Relaxed structures from a DFT study of the aqueous oxidation of the Si-Si bond of Si(SiH3)F2-SiH3 (a cluster model of silicon) by Br2; 3 further explicit waters, one-step oxidation

They can include metastable forms and fragments. Learned potentials proposed many of the starting structures.

The reactants' complex (2 Br, 2 F, 12 H, 3 O and 3 Si atoms, singlet), relaxed in B3LYP-D4 in a continuum of water:
22
pbc="F F F"
F -1.796 0.63 -2.745
Si -1.12 -0.356 -1.628
F -1.64 -1.807 -2.212
Si 1.213 -0.383 -1.931
Si -2.246 -0.11 0.422
Br -0.193 -4.562 -0.262
Br 0.508 -2.661 0.968
O -0.414 2.03 -0.77
O 1.355 2.037 1.299
O 1.286 -0.581 2.334
H 1.931 -0.047 -0.682
H 1.558 0.619 -2.975
H 1.659 -1.722 -2.399
H -3.3 0.926 0.262
H -2.9 -1.39 0.803
H -1.323 0.299 1.505
H 0.243 2.085 -0.031
H -0.079 2.619 -1.463
H 1.066 2.608 2.027
H 1.338 1.126 1.67
H 0.698 -0.55 3.108
H 2.158 -0.81 2.699

The products' complex (2 Br, 2 F, 12 H, 3 O and 3 Si atoms, singlet), relaxed in B3LYP-D4 in a continuum of water:
22
pbc="F F F"
F 0.835 -0.89 -1.105
Si -0.488 -0.197 -1.713
F -0.536 -0.812 -3.21
Si -0.283 2.128 -1.85
Si -3.028 -0.818 0.123
Br 3.57 -1.715 1.696
Br -0.206 1.107 1.693
O -1.776 -0.79 -0.959
O 0.489 -1.922 1.936
O 2.779 1.17 0.864
H -0.324 2.501 -3.288
H -1.413 2.773 -1.143
H 1.017 2.545 -1.274
H -4.124 -1.593 -0.503
H -2.585 -1.487 1.364
H -3.483 0.562 0.403
H 1.782 1.22 1.103
H 0.105 -2.421 1.186
H 1.514 -1.937 1.837
H 0.185 -0.947 1.854
H 3.107 0.221 1.088
H 2.863 1.303 -0.103

A reactant or product on its own (1 Br, 2 F, 3 H and 2 Si atoms, singlet), relaxed in B3LYP-D4 in a continuum of water:
8
pbc="F F F"
F -1.99 -0.439 1.001
Si -0.907 0.5 0.271
F -0.712 1.739 1.277
Si 1.096 -0.622 -0.182
Br -1.905 1.32 -1.547
H 0.772 -1.722 -1.118
H 2.013 0.362 -0.801
H 1.634 -1.138 1.098
